Relaxed point defects in CuBaYSe3 (P21/m)

Each is one defect in a periodic cell, named by the atoms that it adds and removes. Nearby atoms may have rearranged, and its site needn't be the most stable one. Unless it was free, the lattice is the bulk crystal's, which may come from another functional.

One interstitial H atom (Ba8Cu8HSe24Y8, charge -1), relaxed in r2SCAN:
49
Lattice="6.2561 0 -8.9642 8.83 -8.3058 -0.1037 -8.83 -8.3058 0.1037" pbc="T T T"
Se 13.259 -9.477 -8.922
Se 4.436 -13.372 -8.82
Se 4.461 -9.323 -8.745
Se 4.46 -5.21 -8.746
Cu 5.804 -11.36 -8.21
Cu 5.79 -7.268 -8.175
Cu 5.802 -3.175 -8.211
Cu 5.69 -15.574 -8.111
H 4.29 -15.587 -7.038
Ba 8.571 -9.368 -6.699
Ba 8.57 -5.15 -6.703
Ba -0.183 -9.354 -6.613
Ba -0.18 -5.164 -6.621
Y 4.245 -13.719 -6.035
Se 2.278 -11.462 -5.952
Y 4.245 -0.815 -6.033
Y 4.255 -9.392 -5.943
Se 2.284 -7.264 -5.938
Se 10.855 -7.262 -5.925
Y 4.256 -5.141 -5.943
Se 2.281 -3.066 -5.949
Se 6.191 -11.473 -5.769
Se 6.19 -3.051 -5.768
Se 6.192 -7.261 -5.729
Se -2.371 -7.263 -5.468
Se 8.853 -9.369 -3.328
Se 0.023 -13.477 -3.224
Se 0.081 -9.355 -3.228
Se 0.084 -5.186 -3.231
Se 3.99 -13.541 -3.076
Y 2.024 -11.443 -3.071
Se 4.009 -9.351 -3.051
Y 2.026 -3.082 -3.07
Y 1.969 -15.57 -2.996
Se -4.838 -9.295 -2.974
Y 2.022 -7.266 -3.047
Se 4.008 -5.181 -3.05
Ba 6.464 -11.47 -2.418
Ba -2.372 -11.37 -2.306
Ba 6.471 -7.272 -2.327
Ba -2.346 -7.264 -2.236
Cu 0.474 -13.461 -0.788
Cu 0.508 -9.342 -0.791
Cu 0.509 -5.183 -0.794
Cu 0.469 -1.063 -0.786
Se 1.845 -11.42 -0.26
Se 1.843 -3.111 -0.258
Se 1.824 -7.265 -0.236
Se -7.107 -7.266 -0.095

One interstitial H atom (Ba8Cu8HSe24Y8, atomic moments summing to 0.8 μB), relaxed in r2SCAN:
49
Lattice="6.2561 0 -8.9642 8.83 -8.3058 -0.1037 -8.83 -8.3058 0.1037" pbc="T T T"
Se 13.263 -9.468 -8.896
Se 4.439 -13.373 -8.791
Se 4.47 -9.331 -8.739
Se 4.466 -5.2 -8.739
Cu 5.805 -11.362 -8.207
Cu 5.793 -7.264 -8.18
Cu 5.805 -3.172 -8.207
Cu 5.608 -15.57 -8.037
H 4.261 -15.572 -7.191
Ba 8.595 -9.352 -6.716
Ba 8.594 -5.168 -6.72
Ba -0.16 -9.361 -6.621
Ba -0.156 -5.162 -6.626
Y 4.254 -13.61 -5.979
Se 10.962 -7.263 -5.953
Y 4.256 -0.923 -5.981
Se 2.291 -11.456 -5.947
Y 4.265 -9.37 -5.934
Se 2.285 -7.266 -5.95
Y 4.265 -5.164 -5.935
Se 2.292 -3.073 -5.945
Se 6.207 -11.46 -5.763
Se 6.206 -3.063 -5.762
Se 6.213 -7.262 -5.734
Se -2.432 -7.259 -5.498
Se 8.859 -9.361 -3.342
Se 0.029 -13.483 -3.236
Se 0.072 -9.346 -3.24
Se 0.074 -5.193 -3.241
Y 2.021 -11.431 -3.064
Y 2.021 -3.1 -3.062
Y 1.973 -15.569 -3.001
Se 3.989 -13.534 -3.049
Se 4.011 -9.352 -3.047
Y 2.025 -7.263 -3.05
Se 4.012 -5.182 -3.047
Se -4.841 -9.304 -2.946
Ba 6.466 -11.469 -2.417
Ba 6.464 -7.27 -2.356
Ba -2.368 -11.381 -2.312
Ba -2.338 -7.269 -2.22
Cu 0.456 -13.423 -0.8
Cu 0.507 -9.337 -0.8
Cu 0.505 -5.191 -0.802
Cu 0.447 -1.105 -0.801
Se 1.839 -11.412 -0.254
Se 1.839 -3.117 -0.252
Se 1.822 -7.266 -0.241
Se -7.227 -7.268 -0.078
